Relaxed structures from a DFT study of cyclo[C(C(CH3)2)CHCHC(CH2)CHCH] adsorbed on Ru(0001)

They can include metastable forms and reference structures, such as a clean host or a free molecule. Learned potentials proposed many of the starting structures, and made any amorphous part.

A slab (C10H12Ru100), relaxed in rev-vdW-DF2 with the first 50 atoms held:
122
Lattice="13.5531 0 0 -6.7765 11.7373 0 0 0 22.5" pbc="T T F"
Ru 0 1.565 6
Ru 2.711 1.565 6
Ru 5.421 1.565 6
Ru 8.132 1.565 6
Ru 10.842 1.565 6
Ru -1.355 3.912 6
Ru 1.355 3.912 6
Ru 4.066 3.912 6
Ru 6.777 3.912 6
Ru 9.487 3.912 6
Ru -2.711 6.26 6
Ru 0 6.26 6
Ru 2.711 6.26 6
Ru 5.421 6.26 6
Ru 8.132 6.26 6
Ru -4.066 8.607 6
Ru -1.355 8.607 6
Ru 1.355 8.607 6
Ru 4.066 8.607 6
Ru 6.776 8.607 6
Ru -5.421 10.955 6
Ru -2.711 10.955 6
Ru 0 10.955 6
Ru 2.711 10.955 6
Ru 5.421 10.955 6
Ru 1.355 0.782 8.138
Ru 4.066 0.782 8.138
Ru 6.777 0.782 8.138
Ru 9.487 0.782 8.138
Ru 12.198 0.782 8.138
Ru 0 3.13 8.138
Ru 2.711 3.13 8.138
Ru 5.421 3.13 8.138
Ru 8.132 3.13 8.138
Ru 10.843 3.13 8.138
Ru -1.355 5.477 8.138
Ru 1.355 5.477 8.138
Ru 4.066 5.477 8.138
Ru 6.777 5.477 8.138
Ru 9.487 5.477 8.138
Ru -2.711 7.825 8.138
Ru 0 7.825 8.138
Ru 2.711 7.825 8.138
Ru 5.421 7.825 8.138
Ru 8.132 7.825 8.138
Ru -4.066 10.172 8.138
Ru -1.355 10.172 8.138
Ru 1.355 10.172 8.138
Ru 4.066 10.172 8.138
Ru 6.777 10.172 8.138
Ru 10.841 1.55 10.264
Ru 0.001 1.564 10.275
Ru 2.707 1.564 10.273
Ru 5.417 1.566 10.273
Ru 8.135 1.56 10.274
Ru -1.343 3.921 10.263
Ru 1.355 3.909 10.282
Ru 4.06 3.913 10.276
Ru 6.781 3.916 10.277
Ru 9.482 3.916 10.252
Ru -2.705 6.26 10.274
Ru 0.003 6.261 10.28
Ru 2.708 6.26 10.284
Ru 5.43 6.255 10.282
Ru 8.131 6.254 10.277
Ru -4.069 8.611 10.273
Ru -1.357 8.611 10.274
Ru 1.354 8.608 10.27
Ru 4.064 8.61 10.284
Ru 6.773 8.612 10.276
Ru -5.422 10.958 10.273
Ru -2.714 10.957 10.273
Ru -0.005 10.954 10.274
Ru 2.711 10.951 10.28
Ru 5.424 10.958 10.282
Ru 6.747 0.749 12.33
Ru 9.456 0.716 12.345
Ru 1.376 0.771 12.344
Ru 4.061 0.785 12.342
Ru 2.704 3.128 12.34
Ru 5.385 3.104 12.331
Ru 10.879 3.109 12.335
Ru -1.313 5.536 12.346
Ru 1.359 5.478 12.344
Ru 4.041 5.482 12.335
Ru -0.003 7.826 12.338
Ru 2.706 7.828 12.34
Ru 5.405 7.845 12.335
Ru -2.697 7.867 12.33
Ru 8.136 7.869 12.331
Ru -4.07 10.175 12.342
Ru -1.357 10.173 12.34
Ru 1.352 10.174 12.338
Ru 4.067 10.169 12.344
Ru 6.775 10.179 12.34
Ru 12.217 0.764 12.361
Ru 0.027 3.122 12.359
Ru 8.096 3.088 12.375
Ru 6.754 5.491 12.417
Ru 9.506 5.529 12.375
C 11.937 2.492 14.266
C 9.402 2.534 14.418
C 10.675 3.223 14.426
C 10.639 4.67 14.417
C 8.156 3.243 14.532
C 8.124 4.7 14.514
C 9.403 5.398 14.532
H 11.926 1.445 14.625
H -0.713 3.022 14.626
C 6.86 5.431 14.635
H 9.404 1.463 14.682
H -1.986 5.202 14.683
H 5.5 3.686 14.756
H 7.695 7.481 14.751
H 7.31 2.704 14.961
H 9.449 6.398 14.963
H 4.758 5.253 15.12
H 5.968 7.343 15.122
C 5.687 4.669 15.231
C 6.938 6.829 15.228
H 5.843 4.486 16.313
H 7.179 6.786 16.31

A slab (C10H12Ru100), relaxed in rev-vdW-DF2 with the first 50 atoms held:
122
Lattice="13.5531 0 0 -6.7765 11.7373 0 0 0 22.5" pbc="T T F"
Ru 0 1.565 6
Ru 2.711 1.565 6
Ru 5.421 1.565 6
Ru 8.132 1.565 6
Ru 10.842 1.565 6
Ru -1.355 3.912 6
Ru 1.355 3.912 6
Ru 4.066 3.912 6
Ru 6.777 3.912 6
Ru 9.487 3.912 6
Ru -2.711 6.26 6
Ru 0 6.26 6
Ru 2.711 6.26 6
Ru 5.421 6.26 6
Ru 8.132 6.26 6
Ru -4.066 8.607 6
Ru -1.355 8.607 6
Ru 1.355 8.607 6
Ru 4.066 8.607 6
Ru 6.776 8.607 6
Ru -5.421 10.955 6
Ru -2.711 10.955 6
Ru 0 10.955 6
Ru 2.711 10.955 6
Ru 5.421 10.955 6
Ru 1.355 0.782 8.138
Ru 4.066 0.782 8.138
Ru 6.777 0.782 8.138
Ru 9.487 0.782 8.138
Ru 12.198 0.782 8.138
Ru 0 3.13 8.138
Ru 2.711 3.13 8.138
Ru 5.421 3.13 8.138
Ru 8.132 3.13 8.138
Ru 10.843 3.13 8.138
Ru -1.355 5.477 8.138
Ru 1.355 5.477 8.138
Ru 4.066 5.477 8.138
Ru 6.777 5.477 8.138
Ru 9.487 5.477 8.138
Ru -2.711 7.825 8.138
Ru 0 7.825 8.138
Ru 2.711 7.825 8.138
Ru 5.421 7.825 8.138
Ru 8.132 7.825 8.138
Ru -4.066 10.172 8.138
Ru -1.355 10.172 8.138
Ru 1.355 10.172 8.138
Ru 4.066 10.172 8.138
Ru 6.777 10.172 8.138
Ru 6.776 8.604 10.25
Ru -0.001 1.568 10.277
Ru 2.707 1.565 10.281
Ru 5.42 1.563 10.284
Ru 8.132 1.564 10.284
Ru 10.844 1.567 10.282
Ru -1.353 3.911 10.273
Ru 1.352 3.91 10.273
Ru 4.063 3.908 10.277
Ru 6.776 3.925 10.282
Ru 9.489 3.909 10.277
Ru -2.709 6.258 10.273
Ru 0 6.256 10.274
Ru 2.708 6.257 10.274
Ru 5.427 6.263 10.277
Ru 8.126 6.263 10.277
Ru -4.063 8.613 10.274
Ru -1.352 8.603 10.274
Ru 1.351 8.604 10.274
Ru 4.063 8.614 10.274
Ru -5.408 10.961 10.263
Ru -2.708 10.957 10.28
Ru 0 10.954 10.271
Ru 2.706 10.958 10.28
Ru 5.406 10.963 10.263
Ru 4.07 0.785 12.343
Ru 6.777 0.775 12.341
Ru 9.482 0.786 12.344
Ru 2.705 3.123 12.339
Ru 5.414 3.107 12.334
Ru 8.141 3.108 12.335
Ru 10.847 3.123 12.34
Ru 0 3.155 12.344
Ru -1.355 5.472 12.342
Ru 1.356 5.472 12.341
Ru 4.024 5.461 12.331
Ru 9.53 5.458 12.331
Ru -2.665 7.814 12.331
Ru 0 7.821 12.342
Ru 2.667 7.816 12.33
Ru -3.99 10.175 12.346
Ru -1.355 10.168 12.339
Ru 1.357 10.168 12.338
Ru 3.991 10.181 12.346
Ru 6.776 10.21 12.331
Ru 1.357 0.809 12.363
Ru 12.194 0.809 12.362
Ru 6.777 5.455 12.419
Ru 5.368 7.817 12.37
Ru 8.186 7.816 12.37
C 6.783 11.474 14.249
C 5.546 9.26 14.411
C 8.012 9.255 14.411
C 6.78 10.014 14.421
C 6.775 7.064 14.51
C 5.532 7.824 14.526
C 8.022 7.819 14.526
H 0.917 0.252 14.612
H 12.65 0.254 14.614
C 6.772 5.603 14.636
H 4.579 5.304 14.747
H -4.612 9.79 14.672
H 4.62 9.798 14.674
H 8.962 5.296 14.762
H 4.642 7.367 14.96
H 8.909 7.359 14.961
H 5.559 3.88 15.135
H 7.975 3.875 15.141
C 5.52 4.977 15.231
C 8.017 4.972 15.239
H 5.432 5.218 16.311
H 8.097 5.21 16.32

A slab (C10H12Ru100), relaxed in rev-vdW-DF2 with the first 50 atoms held:
122
Lattice="13.5531 0 0 -6.7765 11.7373 0 0 0 22.5" pbc="T T F"
Ru 0 1.565 6
Ru 2.711 1.565 6
Ru 5.421 1.565 6
Ru 8.132 1.565 6
Ru 10.842 1.565 6
Ru -1.355 3.912 6
Ru 1.355 3.912 6
Ru 4.066 3.912 6
Ru 6.777 3.912 6
Ru 9.487 3.912 6
Ru -2.711 6.26 6
Ru 0 6.26 6
Ru 2.711 6.26 6
Ru 5.421 6.26 6
Ru 8.132 6.26 6
Ru -4.066 8.607 6
Ru -1.355 8.607 6
Ru 1.355 8.607 6
Ru 4.066 8.607 6
Ru 6.776 8.607 6
Ru -5.421 10.955 6
Ru -2.711 10.955 6
Ru 0 10.955 6
Ru 2.711 10.955 6
Ru 5.421 10.955 6
Ru 1.355 0.782 8.138
Ru 4.066 0.782 8.138
Ru 6.777 0.782 8.138
Ru 9.487 0.782 8.138
Ru 12.198 0.782 8.138
Ru 0 3.13 8.138
Ru 2.711 3.13 8.138
Ru 5.421 3.13 8.138
Ru 8.132 3.13 8.138
Ru 10.843 3.13 8.138
Ru -1.355 5.477 8.138
Ru 1.355 5.477 8.138
Ru 4.066 5.477 8.138
Ru 6.777 5.477 8.138
Ru 9.487 5.477 8.138
Ru -2.711 7.825 8.138
Ru 0 7.825 8.138
Ru 2.711 7.825 8.138
Ru 5.421 7.825 8.138
Ru 8.132 7.825 8.138
Ru -4.066 10.172 8.138
Ru -1.355 10.172 8.138
Ru 1.355 10.172 8.138
Ru 4.066 10.172 8.138
Ru 6.777 10.172 8.138
Ru -0.011 1.569 10.243
Ru 2.735 1.57 10.266
Ru 5.409 1.556 10.265
Ru 8.127 1.567 10.278
Ru 10.835 1.568 10.276
Ru -1.364 3.909 10.274
Ru 1.364 3.917 10.272
Ru 4.072 3.91 10.273
Ru 6.772 3.91 10.285
Ru 9.488 3.91 10.279
Ru -2.715 6.26 10.278
Ru -0.008 6.265 10.269
Ru 2.708 6.267 10.27
Ru 5.417 6.26 10.274
Ru 8.125 6.26 10.282
Ru -4.068 8.595 10.283
Ru -1.358 8.611 10.273
Ru 1.353 8.609 10.273
Ru 4.061 8.608 10.276
Ru 6.776 8.601 10.282
Ru -5.424 10.938 10.258
Ru 5.42 10.95 10.273
Ru -2.707 10.971 10.279
Ru -0.009 10.954 10.277
Ru 2.704 10.956 10.275
Ru 1.341 0.762 12.311
Ru 6.765 0.779 12.342
Ru 9.439 0.757 12.336
Ru 5.42 3.126 12.338
Ru 8.112 3.125 12.337
Ru 0.021 3.185 12.346
Ru -1.365 5.522 12.33
Ru 1.364 5.533 12.321
Ru 4.059 5.481 12.335
Ru 6.763 5.469 12.342
Ru 9.481 5.488 12.338
Ru -2.704 7.808 12.337
Ru -0.011 7.831 12.342
Ru 2.71 7.83 12.341
Ru 5.419 7.825 12.34
Ru 8.128 7.801 12.347
Ru -4.052 10.13 12.338
Ru 6.77 10.119 12.331
Ru -1.331 10.169 12.337
Ru 1.352 10.172 12.346
Ru 4.047 10.154 12.332
Ru 12.193 0.753 12.351
Ru 10.83 3.122 12.415
Ru 2.733 3.187 12.355
Ru 4.006 0.759 12.467
C 0.462 0.294 14.446
C 1.644 1.121 14.432
C 1.394 2.555 14.364
H -4.228 10.137 14.383
C 3.059 0.598 14.54
C 12.654 0.838 14.486
C -1.105 2.274 14.494
C 0.069 3.121 14.496
C 11.121 2.863 14.581
H 2.222 3.232 14.639
H -6.217 10.982 14.746
H -0.026 4.129 14.908
H 11.891 0.222 14.972
H 10.342 2.199 14.975
H 11.087 3.865 15.025
C -3.669 10.891 15.016
H 4.08 2.482 15.119
H -2.636 10.534 15.107
C 3.97 1.438 15.444
H 4.981 1.007 15.468
H -4.164 10.777 16.004
H 3.574 1.44 16.48
